Relaxed structures: P-4m2 AlInP2(112) [zincblende (110)] on Pnma NaMgF3(010)

2 cells of AlInP2(112) on 3 of NaMgF3(010), with [1-10] along [100]; the film is strained by −1.5% and −3.8% in the plane and +2.3% along its normal. The learned potential PET-MAD placed the film on the substrate, for up to three pairs of terminations. DFT then relaxed up to 6 Å on each side of the interface, with the rest of the substrate held and the rest of the film rigid, and the same atoms of each slab alone.

The interface (18 Al, 90 F, 18 In, 30 Mg, 30 Na and 36 P atoms), relaxed in r2SCAN+rVV10:
222
Lattice="0 5.4421 0 -15.8064 0 0 0 0 50.4" pbc="T T F"
F -12.762 2.548 6.94
F -7.494 2.548 6.94
F -2.225 2.548 6.94
F -10.949 5.267 6.942
F -5.681 5.267 6.942
F -0.412 5.267 6.942
Na -13.104 0.33 7.116
Na -7.835 0.33 7.116
Na -2.566 0.33 7.116
Na -10.606 3.05 7.113
Na -5.337 3.05 7.113
Na -0.069 3.05 7.113
F -14.783 1.641 8.485
F -9.515 1.641 8.485
F -4.246 1.641 8.485
F -14.198 4.364 8.486
F -8.93 4.364 8.486
F -3.661 4.364 8.486
Mg -15.797 0.006 8.841
Mg -10.528 0.006 8.841
Mg -5.259 0.006 8.841
Mg -13.184 2.728 8.839
Mg -7.915 2.728 8.839
Mg -2.647 2.728 8.839
F -12.14 1.087 9.219
F -6.871 1.087 9.219
F -1.603 1.087 9.219
F -11.57 3.808 9.221
F -6.302 3.808 9.221
F -1.033 3.808 9.221
F -15.308 0.169 10.75
F -10.039 0.169 10.75
F -4.771 0.169 10.75
Na -10.619 2.422 10.768
Na -5.35 2.422 10.768
Na -0.081 2.422 10.768
F -13.672 2.887 10.75
F -8.403 2.887 10.75
F -3.135 2.887 10.75
Na -13.095 5.144 10.766
Na -7.826 5.144 10.766
Na -2.557 5.144 10.766
F -12.124 1.101 12.273
F -6.855 1.101 12.273
F -1.586 1.101 12.273
F -11.586 3.822 12.273
F -6.317 3.822 12.273
F -1.048 3.822 12.273
Mg -10.538 0 12.654
Mg -5.269 0 12.654
Mg 0 0 12.654
Mg -13.172 2.721 12.654
Mg -7.903 2.721 12.654
Mg -2.634 2.721 12.654
F -14.758 1.62 13.035
F -9.489 1.62 13.035
F -4.22 1.62 13.035
F -14.22 4.341 13.035
F -8.952 4.341 13.035
F -3.683 4.341 13.035
Na -13.246 0.296 14.542
Na -7.977 0.296 14.542
Na -2.709 0.296 14.542
F -12.663 2.548 14.542
F -7.394 2.548 14.542
F -2.125 2.548 14.542
Na -15.732 3.017 14.542
Na -10.463 3.017 14.542
Na -5.195 3.017 14.542
F -11.047 5.269 14.542
F -5.778 5.269 14.542
F -0.509 5.269 14.542
F -14.758 1.62 16.05
F -9.489 1.62 16.05
F -4.22 1.62 16.05
F -14.22 4.341 16.05
F -8.952 4.341 16.05
F -3.683 4.341 16.05
Mg -10.538 0 16.43
Mg -5.269 0 16.43
Mg 0 0 16.43
Mg -13.172 2.721 16.43
Mg -7.903 2.721 16.43
Mg -2.634 2.721 16.43
F -12.124 1.101 16.811
F -6.855 1.101 16.811
F -1.586 1.101 16.811
F -11.586 3.822 16.811
F -6.317 3.822 16.811
F -1.048 3.822 16.811
F -15.297 0.173 18.319
F -10.028 0.173 18.319
F -4.76 0.173 18.319
Na -10.612 2.425 18.319
Na -5.343 2.425 18.319
Na -0.074 2.425 18.319
F -13.681 2.894 18.319
F -8.412 2.894 18.319
F -3.143 2.894 18.319
Na -13.098 5.146 18.319
Na -7.829 5.146 18.319
Na -2.56 5.146 18.319
F -12.125 1.13 19.822
F -11.582 3.834 19.769
F -6.323 3.825 19.792
F -1.581 1.111 19.87
F -1.06 3.809 19.874
F -6.834 1.105 19.95
Mg -15.804 0.01 20.21
Mg -10.552 0.015 20.184
Mg -13.162 2.752 20.202
Mg -7.91 2.751 20.222
Mg -2.636 2.69 20.279
Mg -5.268 5.398 20.261
F -9.49 1.636 20.542
F -14.752 1.635 20.569
F -3.717 4.272 20.637
F -14.213 4.375 20.557
F -8.961 4.376 20.561
F -4.183 1.547 20.678
Na -10.486 3.032 21.987
Na -15.675 3.065 22.001
F -11.137 5.207 22.025
Na -7.972 0.281 22.119
Na -13.268 0.364 22.128
F -12.669 2.681 22.09
F -7.439 2.775 22.131
F -0.494 5.251 22.101
Na -5.211 2.853 22.189
F -5.774 5.083 22.22
F -2.154 2.791 22.333
Na -2.767 5.374 22.325
F -9.51 1.549 23.329
F -14.742 1.72 23.51
F -14.331 4.313 23.542
F -4.206 1.345 23.575
F -9.126 4.324 23.603
Mg -10.631 0.09 23.861
Mg -15.717 0.185 23.953
Mg -8.137 2.712 24.001
Mg -13.158 2.803 24.036
F -6.907 1.25 24.099
F -4.004 4.038 24.104
Mg -5.463 0.01 24.151
F -1.734 0.713 24.159
F -12.106 1.207 24.159
Mg -2.744 2.399 24.196
F -11.664 4.046 24.603
F -6.826 4.22 25.118
F -15.328 5.205 25.766
P -9.203 2.511 26.485
P -1.388 2.738 26.494
P -5.371 2.113 26.733
P -13.539 2.437 26.727
Al -7.166 3.625 26.833
In -11.386 3.65 26.936
Al -15.262 3.988 26.998
In -3.54 3.684 27.248
In -1.428 1.323 28.646
P -7.232 5.186 28.643
In -9.266 1.224 28.668
Al -13.307 1.283 28.762
P -11.391 5.323 28.84
Al -5.403 1.191 28.871
P -15.199 5.359 28.868
P -3.47 5.344 29.05
P -13.193 2.588 30.755
P -5.326 2.585 30.783
Al -11.299 3.977 30.829
P -9.435 2.515 30.886
P -1.526 2.524 30.913
Al -3.392 3.919 30.926
In -15.287 3.951 30.919
In -7.408 3.973 30.863
P -11.234 5.292 32.817
P -3.331 5.292 32.817
Al -9.35 1.242 32.908
Al -1.446 1.242 32.908
In -13.293 1.265 32.917
In -5.39 1.265 32.917
P -15.361 5.305 33.008
P -7.458 5.305 33.008
P -9.27 2.57 34.869
P -1.367 2.57 34.869
Al -15.288 3.963 34.96
In -11.328 3.986 34.968
Al -7.385 3.963 34.96
In -3.425 3.986 34.968
P -13.396 2.583 35.059
P -5.493 2.583 35.059
P -15.208 5.292 36.92
P -7.305 5.292 36.92
Al -13.323 1.242 37.011
Al -5.42 1.242 37.011
In -9.364 1.265 37.02
In -1.46 1.265 37.02
P -11.432 5.305 37.111
P -3.529 5.305 37.111
P -13.239 2.532 39.001
P -5.336 2.532 39.001
Al -11.358 3.943 39.036
Al -3.455 3.943 39.036
In -15.289 3.963 39.033
In -7.386 3.963 39.033
P -9.457 2.563 39.184
P -1.554 2.563 39.184
P -11.281 5.313 40.975
P -3.377 5.313 40.975
Al -9.377 1.233 41.178
Al -1.474 1.233 41.178
In -13.347 1.271 41.229
In -5.444 1.271 41.229
P -15.399 5.277 41.185
P -7.495 5.277 41.185
Al -15.346 3.535 42.733
Al -7.443 3.535 42.733
In -11.335 3.601 42.772
In -3.432 3.601 42.772
P -9.298 2.291 43.297
P -1.395 2.291 43.297
P -13.434 2.49 43.486
P -5.531 2.49 43.486

The strained slab of P-4m2 AlInP2(112) [zincblende (110)] alone (18 Al, 18 In and 36 P atoms), relaxed in r2SCAN+rVV10:
72
Lattice="0 5.4421 0 -15.8064 0 0 0 0 30.24" pbc="T T F"
P -9.247 2.507 6.578
P -1.344 2.507 6.579
P -13.402 2.285 6.779
P -5.499 2.285 6.779
In -11.36 3.609 7.274
In -3.457 3.608 7.274
Al -15.246 3.549 7.352
Al -7.342 3.549 7.352
In -9.348 1.285 8.831
In -1.445 1.285 8.831
Al -13.303 1.248 8.903
Al -5.399 1.248 8.903
P -15.193 5.291 8.896
P -7.29 5.292 8.896
P -11.407 5.311 9.095
P -3.504 5.31 9.096
P -13.225 2.565 10.903
P -5.322 2.565 10.903
Al -11.323 3.946 11.038
Al -3.42 3.946 11.038
In -15.297 3.969 11.05
In -7.395 3.969 11.05
P -9.443 2.533 11.07
P -1.539 2.534 11.07
P -11.249 5.296 12.972
P -3.345 5.296 12.972
Al -9.364 1.246 13.064
Al -1.46 1.246 13.064
In -13.307 1.269 13.072
In -5.404 1.269 13.072
P -15.375 5.309 13.163
P -7.472 5.309 13.163
P -9.284 2.575 15.024
P -1.381 2.575 15.024
Al -15.302 3.967 15.115
In -11.342 3.99 15.123
Al -7.399 3.967 15.115
In -3.439 3.99 15.123
P -13.411 2.587 15.214
P -5.507 2.587 15.214
P -15.222 5.296 17.075
P -7.319 5.296 17.075
Al -13.337 1.246 17.167
Al -5.434 1.246 17.167
In -9.378 1.269 17.175
In -1.474 1.269 17.175
P -11.446 5.309 17.266
P -3.543 5.309 17.266
P -13.254 2.536 19.156
P -5.351 2.536 19.156
Al -11.372 3.947 19.191
Al -3.469 3.947 19.191
In -15.303 3.967 19.188
In -7.4 3.967 19.188
P -9.471 2.567 19.339
P -1.568 2.567 19.339
P -11.295 5.317 21.13
P -3.392 5.317 21.13
Al -9.392 1.237 21.333
Al -1.488 1.237 21.333
P -15.413 5.28 21.34
P -7.51 5.28 21.34
In -13.362 1.275 21.385
In -5.458 1.275 21.385
Al -15.36 3.539 22.889
Al -7.457 3.539 22.889
In -11.349 3.605 22.927
In -3.446 3.605 22.927
P -9.312 2.295 23.452
P -1.409 2.295 23.452
P -13.449 2.494 23.641
P -5.545 2.494 23.641

The interface (18 Al, 90 F, 18 In, 30 Mg, 30 Na and 36 P atoms), relaxed in r2SCAN+rVV10:
222
Lattice="0 5.4421 0 -15.8064 0 0 0 0 50.4" pbc="T T F"
F -12.057 1.197 6.649
F -6.788 1.197 6.649
F -1.519 1.197 6.649
F -11.655 3.922 6.638
F -6.387 3.922 6.638
F -1.118 3.922 6.638
Mg -10.616 0.027 7.106
Mg -5.347 0.027 7.106
Mg -0.078 0.027 7.106
Mg -13.093 2.751 7.106
Mg -7.824 2.751 7.106
Mg -2.555 2.751 7.106
F -14.654 1.542 7.339
F -9.385 1.542 7.339
F -4.116 1.542 7.339
F -14.326 4.262 7.337
F -9.057 4.262 7.337
F -3.788 4.262 7.337
Na -13.281 0.273 8.899
Na -8.012 0.273 8.899
Na -2.743 0.273 8.899
Na -15.694 2.989 8.898
Na -10.425 2.989 8.898
Na -5.156 2.989 8.898
F -12.655 2.574 8.982
F -7.386 2.574 8.982
F -2.118 2.574 8.982
F -11.055 5.287 8.982
F -5.786 5.287 8.982
F -0.518 5.287 8.982
F -14.75 1.612 10.464
F -9.482 1.612 10.464
F -4.213 1.612 10.464
F -14.228 4.332 10.463
F -8.96 4.332 10.463
F -3.691 4.332 10.463
Mg -13.17 2.719 10.878
Mg -7.901 2.719 10.878
Mg -2.633 2.719 10.878
Mg -10.538 5.439 10.878
Mg -5.269 5.439 10.878
Mg -0.001 5.439 10.878
F -12.117 1.108 11.264
F -6.848 1.108 11.264
F -1.58 1.108 11.264
F -11.592 3.83 11.27
F -6.324 3.83 11.27
F -1.055 3.83 11.27
F -15.297 0.173 12.774
F -10.028 0.173 12.774
F -4.76 0.173 12.774
Na -10.612 2.425 12.774
Na -5.343 2.425 12.774
Na -0.074 2.425 12.774
F -13.681 2.894 12.774
F -8.412 2.894 12.774
F -3.143 2.894 12.774
Na -13.098 5.146 12.774
Na -7.829 5.146 12.774
Na -2.56 5.146 12.774
F -12.124 1.101 14.281
F -6.855 1.101 14.281
F -1.586 1.101 14.281
F -11.586 3.822 14.281
F -6.317 3.822 14.281
F -1.048 3.822 14.281
Mg -10.538 0 14.662
Mg -5.269 0 14.662
Mg 0 0 14.662
Mg -13.172 2.721 14.662
Mg -7.903 2.721 14.662
Mg -2.634 2.721 14.662
F -14.758 1.62 15.042
F -9.489 1.62 15.042
F -4.22 1.62 15.042
F -14.22 4.341 15.042
F -8.952 4.341 15.042
F -3.683 4.341 15.042
Na -13.246 0.296 16.55
Na -7.977 0.296 16.55
Na -2.709 0.296 16.55
F -12.663 2.548 16.55
F -7.394 2.548 16.55
F -2.125 2.548 16.55
Na -15.732 3.017 16.55
Na -10.463 3.017 16.55
Na -5.195 3.017 16.55
F -11.047 5.269 16.55
F -5.778 5.269 16.55
F -0.509 5.269 16.55
F -14.758 1.62 18.057
F -9.489 1.62 18.057
F -4.22 1.62 18.057
F -14.22 4.341 18.057
F -8.952 4.341 18.057
F -3.683 4.341 18.057
Mg -10.538 0 18.438
Mg -5.269 0 18.438
Mg 0 0 18.438
Mg -13.172 2.721 18.438
Mg -7.903 2.721 18.438
Mg -2.634 2.721 18.438
F -12.124 1.101 18.819
F -6.855 1.101 18.819
F -1.586 1.101 18.819
F -11.586 3.822 18.819
F -6.317 3.822 18.819
F -1.048 3.822 18.819
F -15.353 0.171 20.336
F -4.628 0.176 20.288
Na -5.376 2.429 20.301
F -13.663 2.872 20.329
F -8.392 2.871 20.348
Na -7.878 5.115 20.321
Na -2.441 5.127 20.297
F -10.049 0.157 20.359
Na -10.617 2.412 20.363
Na -0.083 2.445 20.408
F -3.195 2.924 20.383
Na -13.108 5.163 20.379
F -6.79 1.065 21.683
F -1.15 3.872 21.844
F -12.111 1.081 21.932
F -1.66 1.094 21.906
F -11.55 3.785 21.883
F -6.296 3.865 21.858
Mg -5.223 0.009 22.083
Mg -13.206 2.738 22.241
Mg -15.803 0.004 22.261
Mg -7.84 2.659 22.265
Mg -2.709 2.747 22.316
Mg -10.508 5.393 22.294
F -14.138 4.45 22.496
F -14.87 1.717 22.551
F -8.883 4.296 22.643
F -9.463 1.586 22.666
F -4.296 1.579 22.728
F -3.846 4.35 22.885
Na -2.463 0.359 24.042
F -7.156 2.247 23.993
Na -13.083 0.32 24.064
F -12.838 2.592 24.102
Na -10.658 2.909 24.141
F -0.351 5.181 24.131
Na -8.141 0.266 24.2
F -2.231 2.582 24.161
Na -0.037 2.953 24.244
F -10.875 5.202 24.227
Na -5.156 2.967 24.417
F -6.383 4.703 25.521
P -0.485 1.332 26.828
P -8.468 1.407 26.79
P -4.644 1.558 26.944
Al -6.501 0.098 27.044
P -12.577 1.549 27.006
In -10.524 0.203 27.407
In -2.624 0.26 27.505
Al -14.4 0.301 27.626
P -6.465 4.068 28.947
In -8.474 2.567 29.028
Al -12.445 2.603 29.117
Al -4.619 2.628 29.051
In -0.631 2.595 29.053
P -14.352 3.98 29.113
P -10.556 3.977 29.263
P -2.697 3.991 29.291
P -12.383 1.282 31.093
P -4.508 1.309 31.057
P -8.593 1.314 31.247
In -14.462 5.343 31.238
Al -10.475 5.35 31.199
In -6.555 5.297 31.159
Al -2.61 5.37 31.22
P -0.713 1.317 31.256
P -10.413 4.011 33.142
P -2.51 4.011 33.142
In -12.472 2.596 33.242
Al -8.528 2.618 33.234
In -4.568 2.596 33.242
Al -0.625 2.618 33.234
P -14.54 3.998 33.333
P -6.637 3.998 33.333
P -8.448 1.29 35.194
P -0.545 1.29 35.194
Al -14.466 5.339 35.285
In -10.507 5.317 35.293
Al -6.563 5.339 35.285
In -2.604 5.317 35.293
P -12.575 1.277 35.385
P -4.672 1.277 35.385
P -14.387 4.011 37.245
P -6.484 4.011 37.245
Al -12.502 2.618 37.337
In -8.542 2.596 37.345
Al -4.598 2.618 37.337
In -0.639 2.596 37.345
P -10.61 3.998 37.436
P -2.707 3.998 37.436
P -12.418 1.328 39.326
P -4.515 1.328 39.326
In -14.467 5.34 39.358
In -6.564 5.34 39.358
Al -10.536 5.359 39.361
Al -2.633 5.359 39.361
P -8.636 1.298 39.509
P -0.733 1.298 39.509
P -10.459 3.99 41.3
P -2.556 3.99 41.3
Al -8.556 2.627 41.504
Al -0.653 2.627 41.504
P -14.577 4.026 41.51
P -6.674 4.026 41.51
In -12.526 2.59 41.555
In -4.623 2.59 41.555
Al -14.525 0.326 43.059
In -10.513 0.259 43.097
Al -6.622 0.326 43.059
In -2.61 0.259 43.097
P -8.477 1.569 43.622
P -0.574 1.569 43.622
P -12.613 1.37 43.811
P -4.71 1.37 43.811
